Relaxed point defects in InGa3As2Sb2 (C2)

Each is one defect in a periodic cell, named by the atoms that it adds and removes. Nearby atoms may have rearranged, and its site needn't be the most stable one. Unless it was free, the lattice is the bulk crystal's, which may come from another functional.

Sb in place of one In atom (As24Ga36In11Sb25, charge +2), relaxed in r2SCAN+rVV10:
96
Lattice="9.3961 -8.9747 -5.3574 -9.3961 -8.9747 5.3574 -7.9476 5.9831 -10.6657" pbc="T T T"
Ga 0.143 -4.361 -13.31
Sb -1.927 -5.891 -12.786
Sb -1.947 0.071 -12.735
Ga -3.979 -4.481 -11.884
Ga -4.01 1.496 -11.86
As -5.849 -6.025 -11.38
As 0.824 -3.062 -11.36
As -5.849 -0.076 -11.377
Sb -7.947 -10.595 -10.662
In -1.23 -7.608 -10.693
In -7.946 -4.613 -10.663
In -1.272 -1.649 -10.649
As -3.332 -9.028 -9.968
As 3.317 -6.057 -9.979
As -3.369 -3.063 -9.964
Ga -5.164 -7.459 -9.507
Ga 1.468 -4.509 -9.456
Ga -5.222 -1.506 -9.463
Sb -0.599 -5.912 -8.589
Sb -7.288 -2.911 -8.571
Sb -7.275 3.037 -8.581
Sb -7.258 -8.853 -8.54
Ga -2.597 -10.325 -8.007
Ga -9.369 -7.313 -7.989
Ga 4.047 -7.33 -8.011
Ga -2.623 -4.355 -8.014
Ga -9.315 -1.349 -7.993
Sb -4.62 -11.888 -7.404
Sb 2.038 -8.912 -7.424
Sb -4.654 -5.925 -7.412
Sb -11.339 -2.926 -7.393
Sb 2.044 -2.915 -7.43
Sb -4.64 0.068 -7.417
Ga -0.035 -1.521 -6.568
Ga -6.693 -10.533 -6.496
Ga -0.014 -7.49 -6.545
Ga -6.7 -4.489 -6.533
Ga -13.362 -1.447 -6.528
Ga -6.696 1.465 -6.522
As 4.779 -6.03 -6.054
As -1.87 -9.046 -6.046
As -8.54 -6.07 -6.039
As -15.235 -3.068 -6.04
As -1.887 -3.074 -6.049
As -8.562 -0.077 -6.036
In -3.978 -13.631 -5.319
In 2.705 -10.636 -5.345
In -3.963 -7.638 -5.329
In -10.648 -4.654 -5.321
In 2.68 -4.61 -5.323
In -3.977 -1.662 -5.345
As 0.597 -12.054 -4.63
As 7.285 -9.05 -4.624
As -6.067 -9.044 -4.63
As 0.613 -6.058 -4.635
As -12.761 -6.036 -4.607
As -6.074 -3.059 -4.623
Ga -1.238 -10.473 -4.132
Ga -7.925 -7.494 -4.11
Ga 5.415 -7.425 -4.136
Ga -1.248 -4.513 -4.147
Ga -7.926 -1.505 -4.122
Ga -14.622 -4.506 -4.05
Sb -3.292 -11.901 -3.254
Sb 3.392 -8.907 -3.275
Sb -3.306 -5.911 -3.25
Sb -3.331 0.08 -3.262
Sb -9.997 -8.884 -3.232
Sb -9.983 -2.928 -3.243
Ga 1.42 -13.296 -2.675
Ga -5.327 -10.338 -2.662
Ga 1.37 -7.331 -2.679
Ga -5.315 -4.334 -2.668
Ga -12.026 -7.332 -2.641
Sb -0.691 -14.836 -2.126
Sb -0.656 -8.897 -2.095
Sb -7.342 -5.898 -2.08
Sb -0.676 -2.945 -2.086
Ga -2.723 -1.511 -1.255
Ga -2.78 -13.438 -1.156
Ga -2.722 -7.486 -1.206
Ga -9.41 -4.508 -1.195
As -4.58 -9.045 -0.712
As -11.272 -6.049 -0.678
As -4.581 -3.048 -0.699
In -6.677 -7.636 -0.014
In 0 -4.662 -0.001
As -2.101 -12.004 0.716
As -8.779 -9.046 0.692
As -2.101 -6.057 0.708
Ga -3.971 -10.46 1.215
Ga -10.654 -7.54 1.192
Ga -3.937 -4.487 1.198
Sb -6.02 -11.868 2.125
Sb -6.003 -5.912 2.07
Ga -8.092 -10.341 2.647

Sb in place of one Ga atom (As24Ga35In12Sb25, charge +2), relaxed in r2SCAN+rVV10:
96
Lattice="9.3961 -8.9747 -5.3574 -9.3961 -8.9747 5.3574 -7.9476 5.9831 -10.6657" pbc="T T T"
Ga 0.092 -4.363 -13.354
Sb -1.932 -5.915 -12.768
Sb -2.088 -0.048 -12.746
Ga -3.975 -4.491 -11.888
Ga -4.061 1.549 -11.861
As -5.839 -6.046 -11.398
As 0.824 -3.087 -11.387
As -5.862 -0.067 -11.378
In -1.252 -7.625 -10.682
In -7.882 -4.587 -10.688
In -1.237 -1.687 -10.613
As -3.353 -9.042 -9.972
As 3.317 -6.05 -9.992
As -3.372 -3.063 -9.968
Ga -5.149 -7.425 -9.486
Ga 1.463 -4.511 -9.464
Ga -5.208 -1.488 -9.466
Sb -7.128 -9.018 -8.601
Sb -0.599 -5.915 -8.592
Sb -7.28 -2.894 -8.58
Sb -7.282 3.063 -8.584
Ga 4.058 -7.348 -8.05
Ga -2.619 -10.314 -8.001
Sb -9.306 -7.354 -7.993
Ga -2.6 -4.333 -8.009
Ga -9.301 -1.331 -7.995
Sb -4.632 -11.892 -7.418
Sb 2.04 -8.9 -7.434
Sb -4.614 -5.908 -7.403
Sb -11.324 -2.894 -7.407
Sb 2.038 -2.917 -7.435
Sb -4.646 0.072 -7.413
Ga -6.636 -4.447 -6.553
Ga -0.017 -7.49 -6.546
Ga -13.399 -1.492 -6.523
Ga -0.02 -1.515 -6.536
Ga -6.705 1.486 -6.539
Ga -6.693 -10.541 -6.443
As 4.78 -6.06 -6.083
As -1.872 -9.044 -6.044
As -15.238 -3.066 -6.025
As -1.878 -3.062 -6.043
As -8.56 -0.066 -6.034
As -8.526 -5.966 -5.892
In 2.715 -10.623 -5.36
In 2.691 -4.645 -5.358
In -3.978 -13.623 -5.325
In -3.951 -7.633 -5.318
In -10.724 -4.586 -5.295
In -3.964 -1.645 -5.334
As 7.305 -9.073 -4.657
As 0.62 -12.032 -4.637
As -6.048 -9.048 -4.606
As 0.608 -6.055 -4.641
As -12.769 -6.048 -4.591
As -6.067 -3.047 -4.615
Ga 5.431 -7.547 -4.241
Ga -1.231 -10.479 -4.14
Ga -14.631 -4.492 -4.101
Ga -1.242 -4.499 -4.139
Ga -7.927 -1.495 -4.125
Ga -7.907 -7.542 -4.047
Sb -3.304 -11.878 -3.26
Sb 3.371 -8.898 -3.263
Sb -3.307 0.075 -3.254
Sb -10.004 -8.895 -3.217
Sb -3.305 -5.901 -3.246
Sb -9.986 -2.899 -3.222
Ga 1.368 -13.318 -2.689
Ga 1.357 -7.322 -2.682
Ga -5.321 -4.338 -2.664
Ga -5.329 -10.338 -2.639
Ga -12.028 -7.335 -2.633
Sb -0.654 -14.883 -2.104
Sb -0.671 -8.886 -2.102
Sb -7.349 -5.892 -2.063
Sb -0.667 -2.923 -2.097
Ga -2.751 -13.531 -1.271
Ga -2.725 -7.474 -1.197
Ga -9.422 -4.493 -1.183
Ga -2.731 -1.519 -1.225
As -4.589 -9.027 -0.705
As -11.276 -6.047 -0.686
As -4.588 -3.06 -0.702
In -0.025 -16.648 -0.062
In -6.693 -7.629 0.017
In -0.01 -4.629 -0.003
As -2.135 -11.948 0.566
As -8.786 -9.041 0.715
As -2.098 -6.046 0.71
Ga -4.018 -10.43 1.235
Ga -10.645 -7.496 1.215
Ga -3.954 -4.493 1.205
Sb -6.042 -11.89 2.078
Sb -6.011 -5.907 2.09
Ga -8.058 -10.319 2.679

One Sb vacancy (As24Ga36In12Sb23, charge +3), relaxed in r2SCAN+rVV10:
95
Lattice="9.3961 -8.9747 -5.3574 -9.3961 -8.9747 5.3574 -7.9476 5.9831 -10.6657" pbc="T T T"
Ga 0.102 -4.349 -13.327
Sb -1.921 -5.911 -12.753
Sb -1.929 0.08 -12.747
Ga -3.993 -4.514 -11.881
Ga -3.985 1.495 -11.867
As -5.858 -6.051 -11.378
As 0.833 -3.051 -11.381
As -5.84 -0.061 -11.353
In -7.924 -10.614 -10.654
In -1.305 -7.666 -10.68
In -1.265 -1.644 -10.671
In -7.947 -4.659 -10.644
In -7.94 1.339 -10.64
As -3.392 -9.052 -9.978
As 3.27 -6.065 -9.983
As -3.351 -3.074 -9.981
Ga -5.235 -7.492 -9.469
Ga -5.214 -1.532 -9.472
Ga 1.47 -4.436 -9.448
Sb -7.286 -8.894 -8.569
Sb -0.57 -5.931 -8.624
Sb -7.277 -2.922 -8.582
Sb -7.275 3.07 -8.566
Ga 4.431 -7.069 -8.138
Ga -2.649 -10.304 -8.019
Ga -9.306 -7.338 -7.985
Ga -2.623 -4.354 -8.004
Ga -9.312 -1.374 -8.009
Sb -4.623 0.071 -7.457
Sb -4.649 -11.9 -7.408
Sb -4.627 -5.928 -7.431
Sb -11.33 -2.919 -7.402
Sb 2.043 -2.877 -7.42
Ga -6.709 -4.543 -6.578
Ga -6.668 1.455 -6.563
Ga -6.703 -10.474 -6.53
Ga -13.395 -1.523 -6.525
Ga -0.025 -1.482 -6.538
Ga -0.399 -7.203 -6.352
As -1.863 -3.065 -6.053
As -1.89 -9.07 -6.021
As -8.564 -6.063 -6.022
As 4.818 -6.015 -6.012
As -15.249 -3.067 -6.013
As -8.562 -0.057 -6.036
In -3.957 -1.645 -5.394
In -3.971 -13.608 -5.32
In -4.006 -7.611 -5.31
In -10.647 -4.636 -5.326
In 2.715 -4.578 -5.345
In 2.795 -10.859 -5.022
As -5.998 -3.129 -4.65
As 0.544 -12.059 -4.635
As -6.071 -9.052 -4.617
As 7.325 -9.037 -4.619
As -12.746 -6.038 -4.601
As 0.631 -5.991 -4.549
Ga -8.021 -1.836 -4.475
Ga -1.261 -10.461 -4.069
Ga -7.931 -7.505 -4.127
Ga 5.495 -7.479 -4.128
Ga -14.608 -4.497 -4.107
Ga -1.277 -4.446 -4.098
Sb 3.379 -8.83 -3.264
Sb -3.322 -11.885 -3.24
Sb -9.992 -8.9 -3.235
Sb -3.298 -5.912 -3.232
Sb -10.003 -2.906 -3.176
Sb -3.283 0.004 -3.247
Ga 1.359 -13.334 -2.654
Ga -11.999 -7.33 -2.659
Ga -5.321 -10.302 -2.647
Ga 1.319 -7.335 -2.608
Ga -5.351 -4.403 -2.647
Sb -0.671 -14.893 -2.079
Sb -7.357 -5.955 -2.065
Sb -0.655 -2.911 -2.052
Sb -0.681 -8.902 -2.039
Ga -2.693 -13.435 -1.199
Ga -2.744 -7.487 -1.174
Ga -9.403 -4.559 -1.186
Ga -2.696 -1.497 -1.146
As -4.588 -9.044 -0.679
As -11.294 -6.062 -0.682
As -4.566 -3.07 -0.733
In -6.683 -7.648 0.037
As -2.099 -12.033 0.73
As -8.79 -9.046 0.737
As -2.095 -6.041 0.714
Ga -3.953 -10.485 1.222
Ga -10.623 -7.476 1.222
Ga -3.954 -4.503 1.238
Sb -6.015 -11.882 2.121
Sb -6.017 -5.913 2.102
Ga -8.038 -10.321 2.692

One interstitial In atom (As24Ga36In13Sb24, charge +3), relaxed in r2SCAN+rVV10:
97
Lattice="9.3961 -8.9747 -5.3574 -9.3961 -8.9747 5.3574 -7.9476 5.9831 -10.6657" pbc="T T T"
Ga 0.087 -4.358 -13.364
Sb -1.938 -5.925 -12.761
Sb -1.955 0.043 -12.763
Ga -3.879 -4.359 -11.906
Ga -3.992 1.5 -11.869
As -5.792 -6.007 -11.422
As 0.779 -3.102 -11.37
As -5.853 -0.049 -11.382
In -1.236 -7.619 -10.671
In -1.263 -1.628 -10.655
As -3.32 -9.059 -9.98
As 3.307 -6.053 -9.991
As -3.364 -3.026 -9.933
Ga 1.456 -4.519 -9.46
Ga -5.209 -1.454 -9.467
Ga -5.087 -7.471 -9.426
Sb -0.606 -5.911 -8.582
Sb -7.291 3.063 -8.581
Sb -7.19 -9.004 -8.48
Sb -7.257 -2.85 -8.513
Ga -2.606 -10.322 -8
Ga 4.04 -7.331 -8.04
Ga -2.605 -4.335 -7.999
Ga -9.313 -1.305 -7.993
Ga -9.348 -7.343 -7.896
Sb -4.621 -11.905 -7.428
Sb 2.031 -8.901 -7.438
Sb -4.634 -5.883 -7.388
Sb -11.31 -2.889 -7.376
Sb 2.04 -2.921 -7.444
Sb -4.64 0.092 -7.411
Ga -0.027 -1.529 -6.577
Ga -0.018 -7.488 -6.544
Ga -6.701 -4.485 -6.513
Ga -13.391 -1.502 -6.517
Ga -6.705 1.488 -6.538
Ga -6.654 -10.666 -6.31
As -1.878 -9.04 -6.051
As 4.754 -6.073 -6.058
As -8.55 -6.036 -6.006
As -15.222 -3.078 -6.037
As -1.884 -3.055 -6.044
As -8.557 -0.057 -6.03
In 2.71 -10.623 -5.365
In 2.677 -4.634 -5.359
In -3.981 -1.652 -5.355
In -3.993 -13.636 -5.323
In -3.964 -7.637 -5.332
In -10.668 -4.642 -5.311
As 0.593 -12.024 -4.673
As 7.26 -9.057 -4.641
As -6.072 -9.024 -4.601
As -12.766 -6.038 -4.616
As 0.596 -6.042 -4.646
As -6.075 -3.045 -4.622
Ga -1.251 -10.477 -4.154
Ga 5.426 -7.487 -4.157
Ga -7.948 -7.49 -4.105
Ga -14.635 -4.509 -4.107
Ga -1.252 -4.491 -4.144
Ga -7.933 -1.498 -4.127
Sb -3.327 -11.866 -3.286
Sb 3.348 -8.876 -3.293
Sb -3.321 -5.889 -3.271
Sb -10.003 -8.886 -3.23
Sb -9.993 -2.913 -3.245
Sb -3.338 0.062 -3.24
Ga 1.391 -13.329 -2.78
Ga -12.03 -7.331 -2.672
Ga 1.357 -7.289 -2.681
Ga -5.329 -4.328 -2.671
Ga -5.349 -10.325 -2.645
Sb -0.758 -14.976 -2.195
Sb -0.702 -8.833 -2.163
Sb -7.35 -5.891 -2.094
Sb -0.673 -2.924 -2.095
Ga -2.873 -13.453 -1.243
Ga -2.746 -7.436 -1.21
Ga -9.411 -4.5 -1.216
Ga -2.725 -1.524 -1.205
As -4.595 -9.002 -0.728
As -11.285 -6.035 -0.718
As -4.596 -3.055 -0.71
In -0.003 -16.717 -0.005
In -0.013 -13.416 0.004
In -0.011 -10.377 -0.002
In -6.702 -7.608 -0.019
In -0.002 -4.627 -0.004
As -2.18 -11.982 0.747
As -8.748 -9.086 0.692
As -2.101 -6.032 0.704
Ga -10.708 -7.677 1.001
Ga -4.086 -10.337 1.248
Ga -3.959 -4.483 1.191
Sb -6.027 -11.909 2.087
Sb -5.998 -5.936 2.083
Ga -8.05 -10.345 2.685

Ga in place of one Sb atom (As24Ga37In12Sb23, charge -2), relaxed in r2SCAN+rVV10:
96
Lattice="9.3961 -8.9747 -5.3574 -9.3961 -8.9747 5.3574 -7.9476 5.9831 -10.6657" pbc="T T T"
Ga 0.085 -4.345 -13.359
Sb -1.931 -5.92 -12.758
Sb -1.931 0.065 -12.763
Ga -3.993 -4.48 -11.899
Ga -3.992 1.48 -11.872
As -5.844 -6.055 -11.38
As 0.833 -3.067 -11.391
As -5.854 -0.077 -11.38
In -1.223 -7.622 -10.661
In -7.938 -4.634 -10.666
In -1.261 -1.653 -10.672
As -3.337 -9.05 -9.964
As 3.336 -6.076 -9.956
As -3.366 -3.06 -9.967
Ga -5.198 -7.494 -9.47
Ga 1.467 -4.531 -9.49
Ga -5.216 -1.499 -9.457
Sb -7.272 -8.905 -8.586
Sb -7.276 -2.924 -8.573
Sb -7.284 3.06 -8.584
Sb -0.577 -5.929 -8.546
Ga -2.597 -10.343 -7.992
Ga -9.3 -7.342 -7.987
Ga -2.596 -4.355 -8.019
Ga -9.296 -1.34 -7.992
Ga 3.9 -7.446 -7.942
Ga 2.043 -8.877 -7.457
Sb -4.632 -11.898 -7.416
Sb -4.631 -5.919 -7.418
Sb -11.315 -2.926 -7.399
Sb 2.045 -2.946 -7.429
Sb -4.65 0.065 -7.397
Ga 0.161 -7.634 -6.588
Ga -6.7 -10.488 -6.532
Ga -6.683 -4.495 -6.511
Ga -13.38 -1.505 -6.52
Ga -0.013 -1.527 -6.541
Ga -6.723 1.49 -6.515
As 4.817 -6.071 -6.078
As -1.858 -9.039 -6.048
As -8.558 -6.053 -6.027
As -15.247 -3.061 -6.022
As -1.883 -3.069 -6.041
As -8.555 -0.096 -6.024
In 2.638 -10.505 -5.568
In -3.99 -13.632 -5.325
In -3.955 -7.656 -5.337
In 2.716 -4.683 -5.341
In -10.645 -4.625 -5.285
In -3.978 -1.659 -5.296
As 7.282 -9.047 -4.655
As 0.605 -6.085 -4.662
As 0.65 -12.023 -4.638
As -6.075 -9.047 -4.618
As -12.754 -6.052 -4.609
As -6.099 -3.046 -4.609
Ga -1.237 -10.501 -4.155
Ga -7.929 -7.486 -4.106
Ga 5.409 -7.493 -4.146
Ga -14.618 -4.499 -4.105
Ga -1.223 -4.518 -4.138
Ga -7.845 -1.354 -3.967
Sb 3.356 -8.951 -3.312
Sb -3.308 -5.915 -3.255
Sb -3.301 -11.904 -3.246
Sb -9.993 -8.905 -3.226
Sb -9.941 -2.889 -3.236
Sb -3.348 0.106 -3.237
Ga 1.353 -13.316 -2.682
Ga -5.333 -10.348 -2.659
Ga 1.38 -7.339 -2.695
Ga -5.314 -4.325 -2.66
Ga -12.026 -7.344 -2.64
Sb -0.666 -14.892 -2.087
Sb -0.655 -8.913 -2.099
Sb -7.352 -5.896 -2.066
Sb -0.681 -2.917 -2.09
Ga -2.735 -13.483 -1.185
Ga -2.717 -7.5 -1.215
Ga -9.429 -4.476 -1.176
Ga -2.758 -1.509 -1.22
As -4.585 -9.052 -0.702
As -11.275 -6.058 -0.681
As -4.617 -3.049 -0.678
In -0.013 -16.615 0.001
In -6.681 -7.628 0.009
In -0.002 -4.642 -0.008
As -2.087 -12.033 0.715
As -8.776 -9.049 0.719
As -2.095 -6.067 0.698
Ga -3.954 -10.485 1.219
Ga -10.659 -7.514 1.229
Ga -3.944 -4.492 1.195
Sb -6.019 -11.905 2.09
Sb -6.011 -5.908 2.095
Ga -8.042 -10.338 2.683

Ga in place of one As atom (As23Ga37In12Sb24, charge -2), relaxed in r2SCAN+rVV10:
96
Lattice="9.3961 -8.9747 -5.3574 -9.3961 -8.9747 5.3574 -7.9476 5.9831 -10.6657" pbc="T T T"
Ga 0.119 -4.341 -13.352
Sb -1.909 -5.916 -12.764
Sb -1.938 0.096 -12.737
Ga -3.98 -4.509 -11.892
Ga -4.002 1.512 -11.875
As -5.852 -6.053 -11.382
As 0.803 -3.033 -11.393
As -5.846 -0.068 -11.375
In -1.222 -7.619 -10.659
In -1.268 -1.631 -10.667
In -7.941 1.355 -10.657
As -3.347 -9.019 -9.988
Ga 3.291 -6.08 -9.96
As -3.353 -3.085 -9.977
Ga -5.221 -7.489 -9.468
Ga 1.541 -4.515 -9.533
Ga -5.19 -1.516 -9.471
Sb -7.282 -8.9 -8.583
Sb -0.581 -5.87 -8.583
Sb -7.279 -2.915 -8.586
Sb -7.27 3.042 -8.565
Ga -2.634 -10.316 -8.021
Ga -9.304 -7.329 -7.996
Ga 4.066 -7.25 -8.044
Ga -2.627 -4.365 -7.998
Ga -9.337 -1.387 -7.994
Sb -4.609 -11.891 -7.392
Sb 2.084 -8.904 -7.416
Sb -4.664 -5.912 -7.409
Sb -11.356 -2.946 -7.411
Sb 2.005 -2.911 -7.448
Sb -4.675 0.08 -7.449
Ga -0.004 -7.5 -6.574
Ga -6.701 -10.499 -6.543
Ga -6.711 -4.486 -6.522
Ga -13.398 -1.503 -6.519
Ga -0.006 -1.492 -6.523
Ga -6.707 1.499 -6.442
As -1.871 -9.048 -6.051
As -1.886 -3.049 -6.051
As -8.578 -0.103 -6.07
As 4.825 -6.073 -6.021
As -8.573 -6.045 -6.027
As -15.256 -3.058 -6.013
In 2.718 -4.644 -5.388
In -4.062 -13.724 -5.328
In 2.691 -10.639 -5.349
In -3.975 -7.648 -5.339
In -10.67 -4.636 -5.304
In -3.97 -1.602 -5.338
As 0.623 -6.062 -4.655
As 0.603 -12.053 -4.627
As -6.072 -9.057 -4.626
As 7.296 -9.051 -4.643
As -12.771 -6.041 -4.596
As -6.066 -3.04 -4.624
Ga -1.232 -4.499 -4.156
Ga -1.255 -10.486 -4.128
Ga -7.925 -7.496 -4.124
Ga 5.46 -7.478 -4.113
Ga -14.629 -4.48 -4.079
Ga -7.933 -1.481 -4.118
Sb -3.311 -11.91 -3.299
Sb 3.383 -8.907 -3.27
Sb -3.296 -5.914 -3.263
Sb -9.993 -8.89 -3.221
Sb -9.99 -2.907 -3.234
Sb -3.327 0.082 -3.214
Ga 1.342 -13.334 -2.666
Ga -5.333 -10.363 -2.663
Ga 1.368 -7.324 -2.679
Ga -5.308 -4.335 -2.672
Ga -12.024 -7.334 -2.629
Sb -0.69 -14.882 -2.082
Sb -0.653 -8.897 -2.092
Sb -7.324 -5.909 -2.087
Sb -0.66 -2.938 -2.097
Ga -2.757 -13.455 -1.215
Ga -2.728 -7.495 -1.207
Ga -9.397 -4.509 -1.2
Ga -2.713 -1.511 -1.212
As -4.589 -9.053 -0.712
As -11.256 -6.026 -0.693
As -4.583 -3.06 -0.696
In -0.014 -16.602 -0.002
In 0.001 -10.619 -0.001
In -6.683 -7.635 0.005
As -2.099 -12.03 0.703
As -8.794 -9.017 0.738
As -2.094 -6.063 0.705
Ga -3.973 -10.496 1.204
Ga -10.67 -7.481 1.219
Ga -3.945 -4.499 1.214
Sb -6.044 -11.9 2.075
Sb -6.019 -5.909 2.09
Ga -8.046 -10.317 2.684
